Relaxed surfaces of NiZnIr5Li3 (Cm)

Miller indices refer to the conventional cell with roughly a = 9.7 Å, b = 2.7 Å, c = 10.1 Å, beta = 93.0°. A slab's termination, or an adsorbate's site, needn't be the most stable one. Unless it was free, the lattice is the bulk crystal's, which may come from another functional.

A (201) slab (30 Ir, 18 Li, 6 Ni and 6 Zn atoms), relaxed in PBEsol with the first 30 atoms held:
60
Lattice="5.3053 0 0 -1.3263 11.4412 0 0 0 27.3265" pbc="T T F"
Li 1.326 0.806 11.461
Li 3.979 0.806 11.461
Zn 0 3.119 11.525
Zn 2.653 3.119 11.525
Ir 1.326 5.458 11.647
Ir 3.979 5.458 11.647
Li 1.326 9.96 11.564
Li 3.979 9.96 11.564
Li 0 7.711 11.679
Li 2.653 7.711 11.679
Ir 1.326 2.273 13.594
Ir 3.979 2.273 13.594
Ir 0 0.017 13.693
Ir 2.653 0.017 13.693
Ni 0 4.575 13.691
Ni 2.653 4.575 13.691
Ir 1.326 6.864 13.798
Ir 3.979 6.864 13.798
Ir 0 9.198 13.861
Ir 2.653 9.198 13.861
Li 0 3.02 15.763
Li 2.653 3.02 15.763
Zn 1.326 5.332 15.826
Zn 3.979 5.332 15.826
Li 1.326 0.732 15.865
Li 3.979 0.732 15.865
Ir 0 7.671 15.948
Ir 2.653 7.671 15.948
Li 1.326 9.925 15.98
Li 3.979 9.925 15.98
Li 4.01 0.94 7.181
Li 1.144 9.677 7.34
Zn 1.348 1.063 7.366
Ir -0.012 3.224 7.413
Ir 2.685 3.228 7.417
Li 1.333 5.484 7.359
Li 3.985 5.54 7.359
Ir 2.669 0.014 9.284
Ir 5.297 0.01 9.295
Ni 3.984 2.294 9.403
Ir 2.662 9.215 9.429
Ni 1.329 2.344 9.45
Ir -0.004 4.634 9.492
Ir 2.66 4.638 9.491
Ir 1.326 6.962 9.544
Ir -0.023 9.215 9.475
Ir 3.977 6.966 9.562
Ir 2.655 4.424 17.855
Ni 1.386 6.738 17.902
Ni 3.919 6.744 17.907
Ir 1.338 2.207 17.963
Ir 3.971 2.204 17.968
Ir 0 4.45 17.957
Ir 3.97 11.315 18.041
Ir 0.001 9.108 18.091
Ir 2.648 9.07 18.087
Ir 1.327 11.351 18.079
Zn 0.004 7.228 19.761
Li 2.644 5.876 19.937
Li 0.022 1.439 20.036

A (100) slab (30 Ir, 18 Li, 6 Ni and 6 Zn atoms), relaxed in PBEsol with the first 24 atoms held:
60
Lattice="5.3053 0 0 0 10.1812 0 0 0 28.821" pbc="T T F"
Ni 0 4.177 11.647
Ni 2.653 4.177 11.647
Li 1.326 9.956 11.994
Li 3.979 9.956 11.994
Ir 1.326 6.206 12.71
Ir 3.979 6.206 12.71
Li 0 1.892 12.867
Li 2.653 1.892 12.867
Ir 0 8.295 13.754
Ir 2.653 8.295 13.754
Zn 1.326 3.961 13.902
Zn 3.979 3.961 13.902
Ir 1.326 0.233 14.556
Ir 3.979 0.233 14.556
Ir 0 6.029 15.001
Ir 2.653 6.029 15.001
Ir 0 2.32 15.42
Ir 2.653 2.32 15.42
Li 1.326 8.058 15.982
Li 3.979 8.058 15.982
Ni 1.326 4.366 16.481
Ni 3.979 4.366 16.481
Li 0 10.145 16.827
Li 2.653 10.145 16.827
Li 0 8.296 6.723
Ir 0 6.05 7.925
Ir 2.653 6.092 7.914
Li 1.331 1.528 8.08
Li 3.975 1.528 8.08
Ir 1.345 8.094 8.928
Ir 3.96 8.095 8.928
Zn 0 3.807 9.097
Zn 2.653 3.832 9.092
Ir 0 0.048 9.673
Ir 2.653 0.044 9.715
Ir 1.325 5.845 10.184
Ir 3.98 5.845 10.184
Ir 1.328 2.133 10.561
Ir 3.978 2.133 10.561
Li 0 7.877 11.14
Li 2.653 7.876 11.158
Ir 2.653 6.415 17.548
Ir 0 6.408 17.552
Li 1.328 1.99 17.69
Li 3.977 1.99 17.691
Zn 0 4.081 18.599
Zn 2.653 4.111 18.6
Ir 1.323 8.489 18.628
Ir 3.982 8.489 18.628
Ir 2.653 0.397 19.448
Ir 0 0.405 19.499
Ir 1.331 6.186 19.832
Ir 3.975 6.186 19.832
Ir 1.349 2.53 20.161
Ir 3.956 2.53 20.161
Li 0 8.203 20.849
Li 2.653 8.223 20.847
Ni 0 4.521 21.048
Ni 2.653 4.51 21.083
Li 0.001 2.189 22.281

A (001) slab (10 Ir, 6 Li, 2 Ni and 2 Zn atoms), relaxed in PBEsol with the first 10 atoms held:
20
Lattice="2.6527 0 0 -1.3263 4.8373 0 0 0 32.9679" pbc="T T F"
Li 0 1.279 11.621
Ir 1.326 2.775 13.345
Ir 1.326 0.219 13.61
Ni 0 1.633 15.33
Zn 1.326 3.878 15.634
Ir 1.326 0.493 17.333
Li 0 2.763 17.662
Ir 1.326 4.386 19.385
Li 1.326 1.808 19.742
Ir 0 3.502 21.472
Li 0 3.204 7.157
Ir 1.326 0.879 7.269
Ir 1.326 4.766 9.254
Li 1.326 2.228 9.446
Ir 0 3.889 11.306
Li 0 0.872 21.817
Ir 1.326 2.367 23.52
Ir 0 4.63 23.839
Ni 0 1.283 25.41
Zn 1.326 3.484 25.887

A (101) slab (15 Ir, 9 Li, 3 Ni and 3 Zn atoms), relaxed in PBEsol with the first 12 atoms held:
30
Lattice="2.6527 0 0 0 14.3158 0 0 0 24.4233" pbc="T T F"
Li 1.326 8.839 10.388
Ni 1.326 0.939 10.598
Li 0 6.729 11.174
Ir 0 13.03 11.197
Ir 1.326 4.57 11.82
Ir 1.326 10.908 11.969
Zn 0 2.303 12.407
Ir 0 8.803 12.809
Li 1.326 0.078 13.041
Ir 1.326 6.557 13.449
Li 0 12.243 13.826
Ni 0 4.343 14.035
Ni 0 11.63 7.439
Li 1.326 3.326 7.675
Ir 1.326 9.59 7.912
Ir 0 1.139 8.44
Ir 0 7.468 8.618
Zn 1.326 13.222 8.825
Ir 1.326 5.373 9.372
Li 0 10.948 9.686
Ir 0 3.136 9.99
Li 1.326 10.147 14.514
Ir 1.326 2.074 14.631
Ir 0 7.992 15.26
Ir 0 0.029 15.484
Zn 1.326 5.765 15.891
Ir 1.326 12.1 16.11
Li 0 3.388 16.387
Ir 0 9.985 16.709
Li 1.326 14.089 17.609
